Relaxed structures from a DFT study of these cases:
- an O dangling bond (backed by one Si) with F in place of the O near the interface of SiO2 on Si0.75Ge0.25(110) strained to Si
- an O dangling bond (backed by one Si) near the interface of SiO2 on Si0.75Ge0.25(110) strained to Si

They can include metastable forms and reference structures, such as a clean host or a free molecule. Learned potentials proposed many of the starting structures, and made any amorphous part.

A periodic cell (FGe24H5O72Si128), relaxed in r2SCAN:
230
Lattice="10.8886 0 0 0 11.5491 0 -0.1192 0.8476 31.2664" pbc="T T T"
Si 1.506 4.099 0.545
Si 1.496 0.328 0.62
Si 7.934 2.161 0.636
Si 7.968 6.08 0.627
Si 1.465 7.903 0.643
Si 2.859 6.038 0.684
Si 2.727 9.886 0.701
Si 2.9 2.209 0.773
Si 6.685 4.136 0.834
Si 6.715 8.037 0.84
Si 8.075 9.94 0.804
Si 6.63 0.217 0.852
Si 0.005 0.305 2.505
Si 9.495 2.204 2.456
Si 0.018 4.122 2.455
Si 9.496 6.027 2.461
Ge 0.016 7.954 2.563
Si 9.54 9.927 2.619
Si 4.029 6.051 2.714
Si 3.988 9.907 2.691
Si 5.347 0.25 2.781
Si 4.046 2.185 2.787
Ge 5.404 4.126 2.808
Ge 5.396 7.998 2.791
Si 1.238 0.273 4.541
Si 8.16 2.195 4.464
Si 1.284 4.161 4.488
Si 8.2 6.046 4.49
Si 6.784 0.291 4.615
Ge 2.613 2.201 4.644
Si 2.666 6.049 4.603
Si 1.297 7.946 4.605
Ge 2.643 9.903 4.632
Ge 8.184 9.906 4.6
Si 6.856 4.131 4.657
Si 6.824 7.948 4.669
Si 10.85 0.247 6.507
Ge 9.465 2.171 6.478
Ge -0.022 4.152 6.492
Si 4.079 6.044 6.504
Si 9.495 6.089 6.463
Si 10.861 7.981 6.546
Si 5.456 0.259 6.558
Ge 4.074 2.21 6.59
Si 5.469 4.146 6.553
Si 5.432 7.973 6.568
Si 4.079 9.9 6.56
Si 9.51 9.891 6.578
Ge 8.122 6.063 8.421
Ge 1.343 0.269 8.469
Si 6.788 0.267 8.488
Si 2.7 2.222 8.531
Si 8.123 2.191 8.466
Si 1.333 4.108 8.478
Si 6.772 4.104 8.491
Ge 2.715 6.051 8.473
Si 1.335 7.997 8.474
Si 6.747 8.007 8.522
Si 2.736 9.876 8.499
Si 8.144 9.899 8.496
Si 9.486 2.189 10.392
Si -0.014 4.088 10.408
Si 4.074 6.086 10.43
Ge 9.541 6.063 10.398
Si 0.015 8.02 10.43
Si 9.511 9.901 10.412
Si -0.036 11.821 10.436
Ge 5.404 11.816 10.444
Si 4.01 2.203 10.465
Ge 5.415 4.126 10.458
Si 5.428 7.988 10.477
Si 4.033 9.864 10.468
Si 8.132 2.193 12.322
Si 2.677 2.189 12.395
Si 1.317 4.103 12.351
Si 6.78 4.096 12.413
Ge 2.675 6.066 12.353
Ge 8.134 6.055 12.385
Si 1.306 8.021 12.407
Si 6.743 7.994 12.434
Si 2.706 9.902 12.418
Ge 8.161 9.9 12.386
Si 1.342 11.807 12.359
Si 6.774 11.836 12.401
Si 4.054 2.173 14.305
Ge 9.518 2.219 14.254
Si 5.424 4.074 14.333
Si 0.007 4.154 14.298
Ge 4.098 6.068 14.333
Si 9.528 6.065 14.31
Ge 0.015 11.783 14.349
Si 5.417 11.827 14.323
Si -0.029 7.982 14.356
Si 5.425 8.035 14.394
Si 4.03 9.921 14.39
Si 9.484 9.867 14.375
Si 1.454 4.101 16.157
Ge 8.077 6.056 16.202
Si 2.775 2.169 16.264
Ge 8.199 2.196 16.273
Si 6.737 4.093 16.271
Si 2.726 6.037 16.268
Si 8.078 9.911 16.263
Si 1.351 11.85 16.339
Si 6.754 11.829 16.256
Ge 1.305 7.975 16.367
Si 6.691 8.021 16.389
Si 2.711 9.925 16.381
Si 0.187 4.196 18.075
Si 9.515 5.943 18.06
Si 4.11 2.182 18.217
Si 9.663 2.328 18.184
Si 5.438 4.112 18.242
Si 4.03 5.994 18.209
Si 9.41 9.972 18.174
Si 5.454 11.802 18.215
Si 10.664 7.976 18.256
Si -0.036 11.815 18.267
Si 5.289 7.947 18.368
Si 4.004 9.977 18.385
H 3.186 2.169 19.392
O 8.623 2.755 19.394
O 8.596 5.508 19.365
O 1.044 4.339 19.494
O 6.441 11.746 19.535
O 6.38 4.11 19.604
O 3.096 5.998 19.565
O 8.525 10.106 19.565
O 0.855 11.59 19.637
O 6.106 7.676 19.796
O 3.129 10.279 19.765
Si 7.96 4.132 19.944
Si 1.907 5.345 20.434
Si 0.273 7.929 20.539
Si 7.426 10.869 20.466
Si 1.774 10.651 20.587
O 1.002 6.55 21.017
O 1.079 9.257 21.009
H 9.837 7.969 21.186
Si 6.116 8.196 21.323
O 6.64 9.728 21.303
O 8.269 4.134 21.504
O 8.093 11.898 21.518
O 2.507 4.521 21.676
O 4.635 8.22 21.997
O 1.969 11.463 21.963
O 6.998 7.224 22.293
O 3.108 2.113 22.589
O 4.963 3.998 22.58
Si 3.369 3.704 22.742
Si 7.706 0.844 23.009
O 6.617 2.028 23.001
Si 8.735 4.615 22.953
O 9.197 6.173 23.016
Si 2.093 0.994 23.155
O 9.98 3.73 23.452
Si 8.116 7.294 23.486
O 0.713 1.69 23.639
Si 6.096 3.427 23.605
Si 4.461 8.339 23.604
O 8.417 8.889 23.65
O 9.04 1.284 23.781
O 7.381 4.386 23.837
O 7.015 11.18 23.79
O 3.224 9.299 23.972
Si 10.217 2.303 24.18
O 4.127 6.871 24.216
O 2.944 4.065 24.272
O 5.826 8.936 24.251
Si 7.236 9.726 24.414
O 2.681 11.789 24.471
F 0.902 9.96 24.898
O 5.349 3.272 25.045
O 7.825 6.867 25.043
Si 2.446 10.277 24.985
Si 3.905 3.807 25.562
Si 3.615 6.701 25.75
O 10.137 2.545 25.788
O 2.016 6.958 25.844
O 7.598 9.94 25.975
O 10.285 7.141 26.126
O 9.046 4.881 26.324
O 4.02 5.24 26.315
Si 8.806 6.482 26.279
H 6.661 0.718 26.494
O 3.265 2.691 26.521
O 2.888 10.041 26.519
O 4.377 7.851 26.583
Si 0.807 7.057 26.91
Si 9.465 3.451 26.952
Si 6.776 10.901 27.005
O 5.322 10.268 27.216
Si 4.084 9.269 27.3
O 8.139 2.795 27.626
O 8.127 7.045 27.631
O 1.375 1.325 27.791
O 0.895 5.795 27.9
O 1.017 8.339 27.862
Si 2.651 2.298 27.95
O 10.482 3.616 28.204
O 7.487 10.9 28.456
O 9.872 12.046 28.552
O 2.179 3.649 28.715
O 9.689 9.443 28.714
O 3.739 1.498 28.849
Si 0.799 4.491 28.82
O 7.39 4.953 28.926
O 3.847 8.876 28.854
Si 7.461 3.354 28.989
Si 7.427 6.553 28.992
Si 0.368 9.197 29.047
Si 0.545 12.141 28.964
O 5.936 2.843 29.074
O 5.918 7.143 29.085
O 1.121 10.632 29.127
Si 8.943 10.828 29.1
Si 4.805 2.073 29.919
Si 4.765 7.984 29.857
O 8.314 2.91 30.309
O 8.319 6.989 30.288
O 0.667 1.349 30.393
O 0.551 4.877 30.373
O 0.497 8.515 30.506
O 3.787 6.974 30.662
O 8.875 10.919 30.707
O 5.518 0.91 30.785
H 3.556 10.752 30.831
O 4.004 3.062 30.918
O 5.513 9.004 30.862
H 5.592 5.029 30.984

A periodic cell (FGe24H5O72Si128), relaxed in HSE06:
230
Lattice="10.8886 0 0 0 11.5491 0 -0.1192 0.8476 31.2664" pbc="T T T"
Si 1.501 0.324 0.646
Si 1.506 4.095 0.556
Si 7.965 6.081 0.639
Si 7.934 2.166 0.659
Si 2.858 6.038 0.691
Si 1.467 7.903 0.657
Si 2.729 9.883 0.727
Si 2.902 2.208 0.793
Si 8.063 9.943 0.813
Si 6.625 0.224 0.87
Si 6.685 4.138 0.853
Si 6.709 8.036 0.853
Si 0.001 0.305 2.519
Si 9.495 2.204 2.474
Si 0.014 4.123 2.463
Si 9.492 6.025 2.471
Ge 0.011 7.953 2.573
Si 9.536 9.928 2.622
Si 4.024 6.05 2.723
Si 3.988 9.908 2.712
Si 5.344 0.251 2.798
Si 4.049 2.185 2.802
Ge 5.404 4.129 2.826
Ge 5.392 7.996 2.805
Si 8.158 2.195 4.474
Si 1.281 4.165 4.492
Si 8.201 6.046 4.498
Si 1.233 0.272 4.55
Si 6.783 0.292 4.625
Si 2.664 6.05 4.609
Si 1.295 7.945 4.614
Ge 2.64 9.904 4.648
Ge 8.183 9.906 4.605
Ge 2.607 2.202 4.653
Si 6.86 4.133 4.671
Si 6.825 7.946 4.679
Si 10.847 0.245 6.514
Ge 9.464 2.171 6.485
Ge -0.024 4.153 6.497
Si 4.08 6.045 6.505
Si 9.495 6.092 6.466
Si 5.456 0.259 6.564
Ge 4.075 2.21 6.594
Si 5.468 4.148 6.559
Si 5.431 7.973 6.574
Si 10.86 7.982 6.552
Si 4.082 9.9 6.569
Si 9.51 9.89 6.582
Ge 8.12 6.065 8.421
Ge 1.344 0.268 8.471
Si 6.789 0.267 8.49
Si 2.699 2.224 8.533
Si 8.121 2.191 8.469
Si 1.333 4.109 8.48
Si 6.772 4.104 8.494
Ge 2.715 6.053 8.472
Si 1.335 8 8.475
Si 6.745 8.01 8.525
Si 2.738 9.874 8.503
Si 8.143 9.9 8.496
Si 9.486 2.189 10.39
Si -0.014 4.086 10.406
Si 4.075 6.09 10.428
Ge 9.544 6.065 10.394
Si 0.017 8.025 10.427
Si 9.511 9.902 10.409
Si -0.038 11.822 10.434
Ge 5.402 11.816 10.443
Si 4.008 2.204 10.465
Ge 5.413 4.127 10.457
Si 5.428 7.99 10.478
Si 4.033 9.862 10.469
Si 8.131 2.195 12.315
Si 1.317 4.103 12.345
Ge 2.673 6.069 12.348
Si 2.674 2.189 12.39
Si 6.782 4.096 12.408
Ge 8.134 6.056 12.379
Si 1.305 8.026 12.401
Si 6.742 7.995 12.432
Si 2.706 9.903 12.414
Ge 8.161 9.902 12.382
Si 1.343 11.806 12.351
Si 6.775 11.838 12.397
Ge 9.523 2.22 14.243
Si 4.055 2.173 14.292
Si 5.422 4.073 14.32
Si 0.01 4.157 14.29
Ge 4.1 6.071 14.326
Si 9.533 6.068 14.3
Si -0.027 7.985 14.347
Ge 0.017 11.781 14.34
Si 5.417 11.829 14.315
Si 5.426 8.04 14.39
Si 4.03 9.924 14.382
Si 9.485 9.866 14.37
Si 1.461 4.102 16.143
Si 2.78 2.171 16.248
Si 6.742 4.093 16.248
Ge 8.075 6.06 16.184
Si 6.755 11.829 16.243
Ge 8.201 2.196 16.26
Si 2.728 6.039 16.261
Si 8.077 9.912 16.253
Si 1.358 11.852 16.324
Ge 1.304 7.976 16.358
Si 6.688 8.025 16.385
Si 2.711 9.927 16.368
Si 9.517 5.941 18.039
Si 0.193 4.201 18.058
Si 4.12 2.183 18.194
Si 9.672 2.332 18.165
Si 5.449 4.108 18.215
Si 4.039 5.986 18.197
Si 10.655 7.979 18.241
Si 9.411 9.98 18.16
Si -0.03 11.819 18.245
Si 5.455 11.799 18.2
Si 5.282 7.949 18.363
Si 4 9.982 18.372
O 8.602 5.501 19.341
H 3.198 2.177 19.368
O 8.644 2.755 19.381
O 1.045 4.345 19.476
O 6.435 11.737 19.521
O 6.395 4.098 19.57
O 3.117 5.965 19.557
O 8.534 10.129 19.552
O 0.857 11.599 19.614
O 3.127 10.295 19.747
O 6.091 7.684 19.793
Si 7.97 4.127 19.921
Si 1.913 5.339 20.419
Si 0.28 7.93 20.519
Si 7.427 10.873 20.453
Si 1.769 10.659 20.566
O 1.023 6.559 20.985
O 1.081 9.262 20.974
H 9.854 7.962 21.183
Si 6.12 8.2 21.319
O 6.653 9.725 21.285
O 8.267 4.136 21.481
O 8.077 11.904 21.51
O 2.489 4.517 21.671
O 1.943 11.464 21.949
O 4.645 8.229 22.003
O 7.002 7.231 22.288
O 3.068 2.109 22.58
O 4.938 3.971 22.566
Si 3.344 3.693 22.734
Si 8.713 4.609 22.936
Si 7.691 0.834 23.004
O 6.604 2.018 23.003
O 9.183 6.162 23.007
Si 2.058 0.988 23.145
O 9.944 3.715 23.448
Si 8.115 7.288 23.486
O 0.681 1.681 23.632
Si 6.075 3.418 23.591
Si 4.469 8.344 23.607
O 8.422 8.88 23.651
O 9.018 1.27 23.786
O 7.351 4.389 23.803
O 7.004 11.164 23.773
O 3.248 9.32 23.972
Si 10.189 2.294 24.18
O 4.108 6.883 24.215
O 2.933 4.056 24.265
O 5.84 8.917 24.257
Si 7.241 9.719 24.409
O 2.648 11.788 24.461
F 0.92 9.928 24.914
O 5.337 3.27 25.033
O 7.836 6.862 25.043
Si 2.455 10.278 24.987
Si 3.896 3.805 25.552
Si 3.604 6.702 25.748
O 10.113 2.543 25.785
O 2.008 6.952 25.859
O 7.611 9.951 25.962
O 10.283 7.122 26.151
O 9.027 4.874 26.33
O 4.015 5.239 26.296
Si 8.8 6.474 26.289
O 3.261 2.696 26.519
O 2.918 10.053 26.514
H 6.647 12.264 26.482
O 4.368 7.845 26.583
Si 0.805 7.06 26.929
Si 9.461 3.452 26.958
Si 6.786 10.902 26.995
O 5.347 10.247 27.221
Si 4.099 9.265 27.3
O 8.117 7.036 27.637
O 8.15 2.798 27.658
O 1.392 1.325 27.819
O 0.907 5.817 27.936
O 1.009 8.351 27.865
Si 2.662 2.307 27.954
O 10.496 3.633 28.188
O 7.511 10.917 28.435
O 9.892 12.048 28.58
O 2.186 3.659 28.709
O 9.698 9.452 28.738
O 3.76 1.522 28.847
Si 0.808 4.496 28.826
O 3.862 8.873 28.854
Si 7.474 3.36 29.019
O 7.4 4.955 28.951
Si 7.427 6.552 29.006
Si 0.563 12.139 28.988
O 5.951 2.855 29.11
O 5.917 7.133 29.1
Si 0.374 9.202 29.061
O 1.133 10.631 29.145
Si 8.95 10.837 29.109
Si 4.809 2.087 29.936
Si 4.767 7.981 29.865
O 8.322 2.922 30.34
O 8.313 6.992 30.302
O 0.685 1.338 30.418
O 0.561 4.858 30.383
O 0.51 8.521 30.517
O 3.781 6.982 30.672
O 8.845 10.924 30.711
O 5.511 0.925 30.808
O 3.993 3.065 30.93
O 5.515 8.994 30.872
H 3.563 10.752 30.862
H 5.588 5.025 31.006
